Relaxed structures from a DFT study of the coincidence interface of B20 CoSi(001) with Ti-terminated TiN(111)

They can include metastable forms and reference structures, such as a clean host or a free molecule. Learned potentials proposed many of the starting structures, and made any amorphous part.

A slab (Co49N45Si49Ti60), relaxed in r2SCAN with the first 30 atoms held:
203
Lattice="8.7644 0 0 -4.3822 13.1466 0 0 0 29.8924" pbc="T T F"
N 1.461 0.876 22.671
N 4.382 0.876 22.671
N 7.304 0.876 22.671
N 0 3.506 22.671
N 2.921 3.506 22.671
N 5.843 3.506 22.671
N -1.461 6.135 22.671
N 1.461 6.135 22.671
N 4.382 6.135 22.671
N -2.921 8.764 22.671
N 0 8.764 22.671
N 2.921 8.764 22.671
N -1.461 11.394 22.671
N 1.461 11.394 22.671
N 4.382 11.394 22.671
Ti 0 0 23.892
Ti 2.921 0 23.892
Ti 5.843 0 23.892
Ti 1.461 2.629 23.892
Ti 4.382 2.629 23.892
Ti 7.304 2.629 23.892
Ti 0 5.259 23.892
Ti 2.921 5.259 23.892
Ti 5.843 5.259 23.892
Ti -1.461 7.888 23.892
Ti 1.461 7.888 23.892
Ti 4.382 7.888 23.892
Ti -2.921 10.517 23.892
Ti 0 10.517 23.892
Ti 2.921 10.517 23.892
Si -0.969 3.422 7.046
Si 3.416 3.431 7.046
Si -0.97 7.754 7.045
Co -0.158 9.943 7.049
Si -0.965 12.172 6.976
Si 3.422 12.168 7.013
Co -0.161 1.216 7.067
Co 4.221 1.224 7.053
Co -0.154 5.588 7.118
Co 4.226 5.604 7.131
Si 3.418 7.777 7.09
Co 4.221 9.949 7.097
Si 2.028 1.152 7.627
Si 6.406 1.158 7.635
Si -2.357 9.881 7.616
Si 2.035 5.532 7.692
Si 6.416 5.54 7.685
Si 2.025 9.889 7.651
Co -3.195 12.128 7.846
Co 1.187 12.126 7.83
Co 1.186 3.393 7.886
Co 5.566 3.397 7.884
Co 1.197 7.735 7.907
Co 5.57 7.752 7.927
Si 4.198 0.308 9.109
Si 8.584 0.312 9.14
Si -0.203 9.034 9.12
Co -1.081 11.204 9.081
Co 3.344 11.223 9.132
Co 3.308 2.482 9.154
Co 7.693 2.472 9.16
Si -0.179 4.709 9.209
Si 4.196 4.704 9.218
Co -1.072 6.847 9.213
Co 3.314 6.85 9.228
Si 4.211 9.068 9.219
Si 1.226 11.233 9.924
Co 2.059 0.255 9.975
Co 6.451 0.253 10.005
Si 1.192 2.5 9.973
Si 5.564 2.512 9.979
Si -3.197 11.241 9.978
Co 2.062 4.655 10.088
Co 6.434 4.671 10.076
Si 1.178 6.887 10.059
Si 5.564 6.894 10.065
Co -2.313 8.999 10.088
Co 2.092 8.98 10.085
Co -0.122 9.913 11.149
Co 4.227 1.182 11.197
Si -0.982 11.973 11.212
Co -0.13 1.194 11.269
Si -1.012 3.353 11.34
Si 3.388 12.08 11.323
Si 3.363 3.316 11.427
Co -0.126 5.58 11.386
Co 4.247 5.577 11.386
Co 4.293 9.935 11.365
Si -1.008 7.728 11.528
Si 3.384 7.723 11.511
Co 1.183 12.091 12.144
Si 2.007 1.13 12.163
Si 6.293 1.117 12.151
Co 1.138 3.36 12.218
Co 5.471 3.413 12.239
Si 1.914 9.867 12.216
Co -3.265 12.123 12.242
Si 2.028 5.506 12.265
Si 6.375 5.529 12.254
Si -2.273 9.975 12.293
Co 1.099 7.741 12.404
Co 5.548 7.796 12.371
Co -0.909 12.884 13.127
Co 7.672 2.464 13.373
Co 3.252 11.206 13.404
Si 8.554 0.366 13.513
Co -0.176 10.407 13.464
Co 3.298 2.392 13.623
Si -0.16 4.622 13.691
Co -1.031 6.701 13.687
Co 3.38 6.788 13.656
Si 4.199 9.091 13.788
Si 4.232 4.636 13.862
Si 0.932 2.448 14.326
Si 5.664 2.523 14.324
Co 6.552 0.372 14.394
Co 2.046 4.446 14.455
Co 6.474 4.58 14.477
Si 1.307 6.622 14.518
Si 5.589 6.842 14.503
Co 2.05 9.116 14.512
Co -2.382 9.294 14.54
Co 1.761 0.352 14.616
Si -0.143 8.546 14.595
Si -3.757 11.392 14.581
Si 1.362 11.479 14.582
Si 4.272 0.734 14.838
Si -1.417 11.524 14.807
Ti 7.313 2.627 16.472
Ti -0.011 5.295 16.47
Ti 2.88 5.343 16.541
Ti 4.388 7.954 16.534
Ti 2.944 10.551 16.531
Ti 0.007 0.028 16.572
Ti 4.368 2.674 16.6
Ti 5.852 5.324 16.635
Ti -1.512 7.863 16.637
Ti 0.017 10.426 16.566
Ti 1.525 2.651 16.681
Ti 1.44 7.942 16.696
Ti -2.877 10.528 16.745
Ti 1.429 13.136 16.712
Ti 2.94 0.004 16.816
N 0.01 1.772 17.715
N 5.846 1.795 17.743
N -1.457 4.396 17.72
N 1.455 4.44 17.728
N 4.373 4.432 17.726
N 2.917 7.049 17.748
N 2.949 1.78 17.824
N -0.014 7.014 17.771
N 5.816 7.047 17.815
N -1.441 9.623 17.833
N 1.481 9.678 17.806
N 4.374 9.666 17.765
N -2.947 12.274 17.841
N 2.938 12.265 17.755
N 0.011 12.239 17.867
Ti -0.011 3.508 18.925
Ti 5.854 3.515 18.937
Ti 1.454 0.896 19
Ti 4.391 0.933 19.046
Ti 7.314 0.909 18.95
Ti 2.923 3.528 18.965
Ti -1.457 6.129 18.972
Ti 1.451 6.133 18.963
Ti 4.364 6.154 18.956
Ti -0.01 8.768 19.018
Ti 2.938 8.766 18.965
Ti 5.827 8.755 18.994
Ti 1.476 11.387 18.998
Ti 4.365 11.41 19.01
Ti -1.446 11.389 19.06
N 5.856 0.014 20.242
N 8.757 0.016 20.236
N 7.306 2.647 20.212
N 1.456 2.654 20.228
N 4.387 2.658 20.236
N -0.003 5.263 20.217
N 2.917 5.273 20.225
N 5.839 5.267 20.223
N -1.462 7.882 20.238
N 1.465 7.889 20.239
N 4.378 7.892 20.237
N 2.924 10.52 20.249
N 2.921 0.015 20.257
N -2.926 10.517 20.257
N 0.01 10.513 20.256
Ti -0.002 1.768 21.501
Ti 2.92 1.766 21.511
Ti 5.85 1.767 21.501
Ti -1.46 4.388 21.491
Ti 1.457 4.392 21.495
Ti 4.384 4.389 21.492
Ti 0.002 7.017 21.511
Ti 2.92 7.019 21.504
Ti 5.842 7.016 21.504
Ti -1.463 9.646 21.518
Ti 1.464 9.648 21.504
Ti 4.38 9.651 21.51
Ti -2.924 12.283 21.517
Ti 0.004 12.282 21.516
Ti 2.921 12.286 21.512

A slab (Co47N45Si47Ti60), relaxed in r2SCAN with the first 30 atoms held:
199
Lattice="8.7644 0 0 -4.3822 13.1466 0 0 0 29.8924" pbc="T T F"
N 1.461 0.876 22.671
N 4.382 0.876 22.671
N 7.304 0.876 22.671
N 0 3.506 22.671
N 2.921 3.506 22.671
N 5.843 3.506 22.671
N -1.461 6.135 22.671
N 1.461 6.135 22.671
N 4.382 6.135 22.671
N -2.921 8.764 22.671
N 0 8.764 22.671
N 2.921 8.764 22.671
N -1.461 11.394 22.671
N 1.461 11.394 22.671
N 4.382 11.394 22.671
Ti 0 0 23.892
Ti 2.921 0 23.892
Ti 5.843 0 23.892
Ti 1.461 2.629 23.892
Ti 4.382 2.629 23.892
Ti 7.304 2.629 23.892
Ti 0 5.259 23.892
Ti 2.921 5.259 23.892
Ti 5.843 5.259 23.892
Ti -1.461 7.888 23.892
Ti 1.461 7.888 23.892
Ti 4.382 7.888 23.892
Ti -2.921 10.517 23.892
Ti 0 10.517 23.892
Ti 2.921 10.517 23.892
Si 0.812 1.714 7.401
Si 5.196 1.714 7.406
Co 1.622 3.903 7.435
Co 6.003 3.902 7.44
Si 0.814 6.113 7.393
Si 5.195 6.112 7.401
Si 0.814 10.488 7.427
Si 5.194 10.488 7.428
Co -2.761 8.298 7.463
Co 1.625 8.298 7.454
Co -2.761 12.665 7.468
Co 1.624 12.663 7.467
Si -0.575 3.842 7.996
Si 3.809 3.842 8.004
Si -0.57 8.237 8.02
Si 3.811 8.235 8.029
Si -0.571 12.605 8.026
Si 3.809 12.604 8.027
Co 2.968 1.684 8.236
Co 7.347 1.685 8.242
Co -1.417 6.08 8.225
Co 2.967 6.076 8.229
Co -1.416 10.461 8.264
Co 2.967 10.459 8.269
Co 0.712 0.776 9.532
Co 5.102 0.778 9.536
Si 1.602 3.003 9.518
Si 5.98 3.007 9.53
Co 0.716 5.16 9.506
Co 5.104 5.162 9.519
Si 1.609 7.396 9.532
Si 5.985 7.393 9.546
Co 0.721 9.547 9.55
Co 5.098 9.548 9.556
Si -2.785 11.77 9.564
Si 1.601 11.772 9.565
Si 2.967 0.797 10.338
Si -1.422 5.187 10.321
Si 2.973 5.178 10.32
Si 7.345 0.799 10.357
Co -0.531 2.95 10.371
Co 3.853 2.951 10.385
Co -0.527 7.344 10.386
Co 3.853 7.331 10.401
Si -1.416 9.574 10.369
Si 2.967 9.572 10.376
Co -0.527 11.715 10.43
Co 3.847 11.711 10.443
Si 0.766 1.651 11.747
Co 1.661 3.878 11.659
Co 6.03 3.875 11.676
Si 0.786 6.024 11.717
Co 1.667 8.248 11.693
Co -2.731 8.255 11.699
Co 1.647 12.65 11.71
Co -2.725 12.651 11.708
Si 5.157 1.655 11.781
Si 5.137 6.01 11.784
Si 0.778 10.402 11.806
Si 5.152 10.405 11.804
Co 2.927 1.743 12.548
Si -0.584 3.831 12.465
Si 3.811 3.85 12.533
Co 2.923 6.002 12.533
Co -1.484 6.076 12.525
Si -0.582 8.199 12.526
Si 3.806 8.156 12.55
Co 7.28 1.709 12.585
Co -1.464 10.46 12.612
Si -0.577 12.622 12.551
Si 3.773 12.59 12.573
Co 2.888 10.437 12.653
Co 0.733 5.098 13.8
Co 0.734 0.771 13.857
Co 0.743 9.412 13.935
Co 5.127 9.472 13.92
Co 5.102 0.769 13.953
Co 5.076 5.044 13.962
Si 1.646 7.176 14.032
Si 1.838 3.177 14.052
Si 5.998 7.305 14.128
Si -2.794 11.8 14.108
Si 5.954 2.959 14.25
Si 1.578 11.621 14.282
Si -1.434 5.047 14.522
Si 2.925 0.983 14.608
Co -0.422 2.959 14.612
Si 7.361 0.828 14.668
Co 3.822 7.084 14.666
Co -0.528 7.209 14.656
Si 2.97 9.303 14.678
Si -1.423 9.495 14.667
Co -0.64 11.804 14.748
Co 3.81 11.666 14.758
Ti 2.918 5.297 16.372
Ti 4.357 2.591 16.477
Ti 5.807 5.316 16.537
Ti 1.465 2.574 16.552
Ti -0.004 5.271 16.592
Ti 1.489 7.949 16.552
Ti 4.385 7.995 16.641
Ti -2.888 10.547 16.602
Ti 1.463 13.091 16.571
Ti 0.01 0.012 16.666
Ti 7.277 2.632 16.663
Ti -1.443 7.951 16.722
Ti 0.022 10.516 16.688
Ti 2.92 10.586 16.788
Ti -1.433 13.095 16.775
N 4.356 4.392 17.641
N 1.478 4.375 17.663
N 2.926 7.031 17.728
N 5.807 1.746 17.752
N -0.016 1.768 17.783
N 2.925 1.767 17.79
N 7.284 4.412 17.755
N 0.013 7.032 17.783
N 5.834 7.029 17.76
N 1.469 9.644 17.839
N 4.391 9.703 17.826
N -2.923 12.276 17.814
N 2.921 12.336 17.847
N -1.446 9.682 17.869
N 0.027 12.263 17.863
Ti 0.005 3.521 18.943
Ti 2.92 3.532 18.901
Ti 5.817 3.531 18.944
Ti 1.466 6.123 18.92
Ti 4.37 6.137 18.914
Ti 1.456 0.906 19.018
Ti 4.39 0.907 18.989
Ti 7.295 0.901 19.007
Ti -1.467 6.124 18.967
Ti -2.925 8.781 19.009
Ti 0.019 8.757 19.015
Ti 2.919 8.776 19.013
Ti -1.471 11.392 19.03
Ti 4.405 11.411 19.016
Ti 1.457 11.417 19.052
N 1.464 2.653 20.217
N 4.376 2.65 20.21
N 7.294 2.66 20.226
N 0.008 5.268 20.214
N 2.92 5.259 20.196
N 5.832 5.262 20.209
N -1.463 7.885 20.246
N 1.467 7.875 20.236
N 4.385 7.878 20.235
N -0.001 0.027 20.255
N 2.922 0.016 20.258
N 5.841 0.022 20.254
N -2.92 10.522 20.266
N 0.006 10.516 20.266
N 2.925 10.522 20.269
Ti -0.003 1.771 21.509
Ti 2.921 1.771 21.5
Ti 5.842 1.769 21.504
Ti -1.461 4.388 21.492
Ti 1.462 4.39 21.489
Ti 4.38 4.39 21.482
Ti 0.002 7.014 21.502
Ti 2.922 7.012 21.489
Ti 5.841 7.014 21.501
Ti -1.459 9.647 21.518
Ti 1.464 9.649 21.528
Ti 4.381 9.649 21.52
Ti -2.922 12.287 21.524
Ti -0.002 12.286 21.519
Ti 2.925 12.283 21.516

A slab (Co48N45Si48Ti60), relaxed in r2SCAN with the first 30 atoms held:
201
Lattice="8.7644 0 0 -4.3822 13.1466 0 0 0 29.8924" pbc="T T F"
N 1.461 0.876 22.671
N 4.382 0.876 22.671
N 7.304 0.876 22.671
N 0 3.506 22.671
N 2.921 3.506 22.671
N 5.843 3.506 22.671
N -1.461 6.135 22.671
N 1.461 6.135 22.671
N 4.382 6.135 22.671
N -2.921 8.764 22.671
N 0 8.764 22.671
N 2.921 8.764 22.671
N -1.461 11.394 22.671
N 1.461 11.394 22.671
N 4.382 11.394 22.671
Ti 0 0 23.892
Ti 2.921 0 23.892
Ti 5.843 0 23.892
Ti 1.461 2.629 23.892
Ti 4.382 2.629 23.892
Ti 7.304 2.629 23.892
Ti 0 5.259 23.892
Ti 2.921 5.259 23.892
Ti 5.843 5.259 23.892
Ti -1.461 7.888 23.892
Ti 1.461 7.888 23.892
Ti 4.382 7.888 23.892
Ti -2.921 10.517 23.892
Ti 0 10.517 23.892
Ti 2.921 10.517 23.892
Si -0.937 6.199 7.24
Si 3.444 6.204 7.228
Si 3.441 1.784 7.255
Si 7.825 1.784 7.266
Co -0.135 3.977 7.285
Co 4.248 3.979 7.276
Co -0.129 8.387 7.313
Co 4.255 8.39 7.307
Si -0.938 10.572 7.294
Si 3.444 10.575 7.294
Co -0.129 12.742 7.338
Co 4.254 12.742 7.337
Si 2.051 3.916 7.841
Si 6.436 3.917 7.851
Si -2.321 8.327 7.881
Si 2.061 8.328 7.876
Si -2.324 12.682 7.892
Si 2.061 12.682 7.896
Co 1.214 1.756 8.102
Co 5.597 1.754 8.099
Co 1.213 6.165 8.063
Co 5.597 6.164 8.062
Co -3.166 10.547 8.138
Co 1.216 10.547 8.134
Co 3.341 5.246 9.335
Co 3.339 0.85 9.397
Co 7.737 0.853 9.404
Si -0.156 3.081 9.373
Si 4.226 3.078 9.355
Co -1.029 5.247 9.352
Si -0.149 7.482 9.39
Si 4.239 7.487 9.377
Co -1.033 9.634 9.422
Co 3.351 9.636 9.418
Si -0.154 11.849 9.44
Si 4.233 11.855 9.444
Si 5.605 5.258 10.139
Si 1.204 0.874 10.233
Si 5.602 0.868 10.212
Co 2.092 3.016 10.226
Co 6.491 3.012 10.233
Si 1.206 5.27 10.156
Co -2.28 7.425 10.245
Co 2.09 7.439 10.233
Si -3.161 9.662 10.243
Si 1.215 9.666 10.242
Co -2.285 11.792 10.327
Co 2.105 11.796 10.317
Co 4.291 3.948 11.462
Co -0.108 3.952 11.496
Si 3.405 6.115 11.501
Co 4.296 8.345 11.546
Si 3.393 1.706 11.593
Si -0.977 6.098 11.592
Co -0.1 8.339 11.555
Co -0.083 12.718 11.583
Co 4.281 12.728 11.605
Si 7.793 1.715 11.672
Si -0.976 10.483 11.692
Si 3.416 10.494 11.683
Si 2.005 3.895 12.31
Si 6.453 3.912 12.34
Co 5.551 6.129 12.341
Co 5.576 1.756 12.422
Co 1.138 6.168 12.385
Si -2.314 8.265 12.417
Si 2.043 8.285 12.398
Co 1.126 1.796 12.514
Co -3.23 10.518 12.549
Co 1.165 10.526 12.511
Si -2.37 12.654 12.466
Si 2.069 12.675 12.476
Co 3.329 5.199 13.534
Co 3.342 0.826 13.708
Si 4.235 3.084 13.723
Co -0.999 5.168 13.749
Si 4.258 7.39 13.796
Co -0.988 9.528 13.833
Co 3.381 9.53 13.797
Co 7.745 0.823 13.926
Si -0.11 7.379 14.024
Si -0.144 11.835 14.02
Si -0.129 3.058 14.246
Si 4.243 11.728 14.199
Si 1.263 5.175 14.426
Si 5.395 5.174 14.388
Co 2.205 3.072 14.538
Co 6.335 3.117 14.547
Co 2.156 7.285 14.546
Si 1.277 0.907 14.625
Si 5.476 0.964 14.55
Co -2.319 7.195 14.557
Si 5.61 9.413 14.604
Si 1.247 9.537 14.593
Co -2.281 11.733 14.691
Co 2.012 11.837 14.684
Ti 4.4 2.626 16.518
Ti 2.917 5.264 16.492
Ti 4.378 7.956 16.509
Ti 2.918 0.03 16.577
Ti 7.315 2.596 16.649
Ti -0.024 5.3 16.584
Ti -1.492 7.986 16.59
Ti 2.916 10.514 16.609
Ti 0 10.571 16.594
Ti 4.381 13.087 16.594
Ti 1.426 2.62 16.675
Ti 5.905 5.298 16.72
Ti 1.454 7.958 16.674
Ti 1.494 13.101 16.749
Ti -2.932 10.598 16.76
N 2.928 1.772 17.746
N 1.455 4.416 17.74
N 4.389 4.389 17.703
N -0.015 7.03 17.745
N 2.924 7.029 17.741
N -0.004 1.726 17.81
N 5.842 1.766 17.794
N -1.433 4.35 17.767
N 5.834 7.076 17.758
N -1.467 9.694 17.79
N 1.462 9.689 17.822
N 4.372 9.651 17.807
N -2.919 12.333 17.828
N -0.009 12.299 17.78
N 2.941 12.255 17.844
Ti 2.938 3.535 18.932
Ti 1.467 6.138 18.947
Ti 4.368 6.138 18.942
Ti 1.465 0.89 18.998
Ti 4.374 0.903 18.995
Ti 7.317 0.883 19.013
Ti -0.007 3.536 19.003
Ti 5.839 3.508 18.968
Ti -1.462 6.146 18.97
Ti -0.013 8.778 18.978
Ti 2.928 8.762 18.982
Ti 5.837 8.765 18.985
Ti -1.442 11.417 18.997
Ti 1.449 11.386 19.001
Ti 4.369 11.41 19.033
N 2.927 0.017 20.25
N 4.377 2.646 20.226
N 7.303 2.64 20.237
N 1.469 2.65 20.235
N 0.002 5.27 20.226
N 2.922 5.271 20.214
N 5.839 5.271 20.225
N -1.461 7.893 20.234
N 1.457 7.893 20.232
N 4.379 7.888 20.228
N -0.003 10.522 20.249
N 2.922 10.514 20.248
N 0.004 0.009 20.252
N 5.839 0.01 20.252
N -2.919 10.526 20.256
Ti 0.002 1.764 21.512
Ti 2.92 1.768 21.504
Ti 5.842 1.766 21.508
Ti -1.462 4.393 21.505
Ti 1.466 4.391 21.495
Ti 4.381 4.394 21.496
Ti 0.001 7.017 21.497
Ti 2.921 7.017 21.497
Ti 5.841 7.018 21.498
Ti -1.462 9.65 21.511
Ti 1.46 9.647 21.508
Ti 4.384 9.648 21.517
Ti -2.917 12.281 21.511
Ti -0.001 12.286 21.514
Ti 2.918 12.281 21.517

A periodic cell (Co72N45Si72Ti60), relaxed in r2SCAN with the first 54 atoms held:
249
Lattice="8.7644 0 0 -4.3822 13.1466 0 -0.7296 0.1152 23.0593" pbc="T T T"
Co -0.194 3.933 0.91
Co 4.288 4.038 0.907
Si 3.46 1.72 0.977
Si -0.957 6.231 1
Si 3.42 6.359 0.984
Co -0.055 8.497 1.045
Co 4.249 8.584 1.037
Si 7.652 1.67 1.054
Co 0.012 12.71 1.072
Co 4.136 12.669 1.06
Si -0.937 10.614 1.181
Si 3.199 10.612 1.215
Si 2.043 4.054 1.377
Si -2.326 12.724 1.366
Si 6.419 3.942 1.587
Si -2.311 8.402 1.575
Co 1.165 1.808 1.676
Co 1.183 6.251 1.789
Co 5.578 6.25 1.772
Si 2.055 8.393 1.791
Co 5.524 1.805 1.902
Co -3.197 10.614 1.859
Si 2.036 12.696 1.892
Co 1.132 10.581 2.071
N 2.917 3.534 20.822
N 0.014 3.611 20.807
N -1.472 6.168 20.825
N 1.44 6.208 20.839
N 4.38 0.949 20.924
N 1.45 0.997 20.859
N 7.294 0.954 20.878
N 5.823 3.569 20.875
N 4.365 6.162 20.857
N -2.945 8.817 20.92
N -0.006 8.824 20.915
N 2.901 8.774 20.903
N -1.475 11.44 20.94
N -4.361 11.509 20.914
N 1.457 11.472 20.974
Ti -1.435 2.768 21.902
Ti 2.895 5.268 21.888
Ti 2.973 10.552 21.947
Ti 0.004 0.122 22.02
Ti -0.015 5.352 22.041
Ti -1.472 7.897 21.978
Ti -1.505 13.246 21.994
Ti 4.371 2.693 22.083
Ti 1.453 2.789 22.06
Ti 5.835 5.296 22.056
Ti 1.444 7.903 22.146
Ti 4.337 7.865 22.071
Ti -2.953 10.542 22.09
Ti -0.01 10.596 22.183
Ti 1.472 13.241 22.156
Co 3.333 5.26 3.046
Co 3.31 0.838 3.096
Si -0.129 3.103 3.121
Si 4.189 3.125 3.131
Co -1.031 5.253 3.087
Co 7.762 0.878 3.185
Si -0.157 7.497 3.191
Si 4.249 7.517 3.175
Co -1.061 9.614 3.216
Co 3.351 9.65 3.256
Si -0.194 11.886 3.295
Si 4.254 11.869 3.264
Si 1.21 0.916 3.938
Si 1.214 5.287 3.914
Si 5.588 5.295 3.91
Si 5.574 0.926 4.021
Co 2.08 3.046 4.006
Co 6.482 3.057 4.024
Si -3.177 9.685 4.014
Co -2.3 7.438 4.05
Co 2.094 7.435 4.054
Si 1.205 9.67 4.106
Co -2.307 11.824 4.117
Co 2.092 11.83 4.148
Co -0.109 3.981 5.281
Co 4.266 3.984 5.274
Si -0.984 6.11 5.342
Si 3.403 6.115 5.336
Co 4.272 8.359 5.349
Si 3.38 1.744 5.362
Si 7.784 1.751 5.383
Co -0.124 8.345 5.358
Si -0.995 10.504 5.439
Co -0.122 12.76 5.385
Co 4.279 12.763 5.378
Si 3.409 10.515 5.452
Si 2.023 3.93 6.144
Co 1.159 1.788 6.243
Co 5.531 1.789 6.242
Si 6.41 3.933 6.15
Co 1.152 6.171 6.212
Co 5.534 6.168 6.208
Si -2.351 8.312 6.204
Si 2.034 8.31 6.212
Si -2.365 12.699 6.237
Co -3.224 10.557 6.297
Co 1.149 10.558 6.304
Si 2.024 12.701 6.252
Co 3.337 0.871 7.536
Co 7.734 0.875 7.539
Si -0.168 3.109 7.544
Si 4.209 3.108 7.526
Co -1.033 5.251 7.486
Co 3.34 5.25 7.473
Si -0.163 7.494 7.578
Si 4.229 7.5 7.565
Co -1.042 9.638 7.571
Co 3.346 9.64 7.569
Si -0.171 11.874 7.632
Si 4.222 11.88 7.633
Si 1.197 5.304 8.342
Si 5.599 5.294 8.328
Si 1.192 0.917 8.415
Si 5.591 0.911 8.399
Co 2.069 3.048 8.397
Co 6.469 3.045 8.4
Co -2.303 7.45 8.43
Co 2.069 7.463 8.424
Si -3.169 9.694 8.44
Si 1.206 9.697 8.441
Co -2.308 11.824 8.507
Co 2.083 11.828 8.498
Co 4.283 3.979 9.631
Co -0.116 3.983 9.664
Si 3.397 6.139 9.674
Co -0.11 8.369 9.73
Co 4.286 8.374 9.725
Si 3.383 1.736 9.759
Si 7.784 1.747 9.841
Si -0.986 6.123 9.765
Co -4.492 12.763 9.773
Co -0.092 12.751 9.757
Si -0.986 10.512 9.871
Si 3.406 10.522 9.866
Si 1.997 3.923 10.486
Si 6.445 3.939 10.515
Co 5.542 6.158 10.523
Co 5.571 1.785 10.594
Co 1.13 6.195 10.564
Si -2.325 8.291 10.605
Si 2.034 8.312 10.59
Si -2.384 12.683 10.648
Co 1.119 1.824 10.684
Co -3.24 10.548 10.734
Co 1.16 10.556 10.692
Si 2.063 12.706 10.659
Co 3.324 5.227 11.709
Co 3.334 0.857 11.877
Si 4.227 3.112 11.888
Co -1.006 5.194 11.92
Si 4.247 7.416 11.989
Co -0.995 9.557 12.009
Co 3.374 9.557 11.989
Co 7.74 0.853 12.104
Si -0.12 7.406 12.208
Si -0.154 11.866 12.194
Si -0.135 3.086 12.417
Si 4.234 11.754 12.403
Si 1.255 5.194 12.598
Si 5.391 5.196 12.564
Si 5.462 0.991 12.725
Co 2.202 3.098 12.707
Co 6.326 3.139 12.72
Co -2.325 7.223 12.744
Co 2.136 7.313 12.736
Si 1.271 0.941 12.801
Si -3.154 9.449 12.795
Si 1.235 9.579 12.781
Co -2.286 11.768 12.873
Co 1.997 11.878 12.869
Ti 4.389 2.685 14.681
Ti 2.906 5.329 14.659
Ti -0.034 5.384 14.745
Ti 4.365 8.023 14.692
Ti 2.908 0.085 14.757
Ti 1.414 2.679 14.843
Ti 7.308 2.659 14.823
Ti -1.506 8.059 14.77
Ti -0.01 10.629 14.781
Ti 2.906 10.576 14.804
Ti -4.393 13.139 14.774
Ti 5.895 5.373 14.894
Ti 1.446 8.03 14.862
Ti -2.947 10.658 14.95
Ti 1.486 13.159 14.939
N 2.922 1.83 15.913
N -1.444 4.417 15.923
N 1.447 4.484 15.901
N 4.38 4.454 15.867
N -0.027 7.109 15.921
N 2.916 7.1 15.919
N 5.823 7.151 15.939
N -0.016 1.783 15.979
N 5.833 1.823 15.965
N 4.359 9.717 15.998
N -1.478 9.763 15.98
N 1.45 9.759 16.017
N 2.93 12.312 16.031
N -2.925 12.392 16.014
N -0.018 12.358 15.966
Ti 2.933 3.597 17.094
Ti 5.826 3.563 17.128
Ti -1.471 6.213 17.142
Ti 1.457 6.206 17.108
Ti 4.355 6.208 17.112
Ti 7.309 0.944 17.197
Ti 1.456 0.954 17.175
Ti 4.364 0.962 17.183
Ti -0.02 3.602 17.163
Ti -2.937 8.839 17.183
Ti 2.916 8.836 17.181
Ti -0.025 8.851 17.179
Ti -1.445 11.484 17.201
Ti 1.437 11.453 17.206
Ti 4.359 11.483 17.234
N 1.465 2.715 18.393
N 4.371 2.705 18.389
N 7.29 2.706 18.398
N -0.008 5.348 18.385
N 2.915 5.337 18.365
N 5.826 5.34 18.384
N -1.476 7.962 18.422
N 1.443 7.968 18.424
N 4.368 7.958 18.414
N -4.388 13.221 18.443
N -1.457 13.216 18.441
N -2.926 10.588 18.461
N -0.013 10.586 18.466
N 2.908 10.577 18.455
N 1.442 13.214 18.454
Ti 0.007 1.826 19.645
Ti 1.443 4.445 19.595
Ti 4.391 4.442 19.638
Ti -1.482 4.47 19.642
Ti 2.916 1.832 19.657
Ti 5.825 1.817 19.662
Ti -2.947 7.078 19.664
Ti -0.003 7.083 19.655
Ti 2.905 7.09 19.657
Ti -1.467 9.724 19.724
Ti 1.436 9.718 19.725
Ti 4.374 9.708 19.709
Ti -2.931 12.327 19.671
Ti 0.005 12.331 19.747
Ti 2.905 12.356 19.713
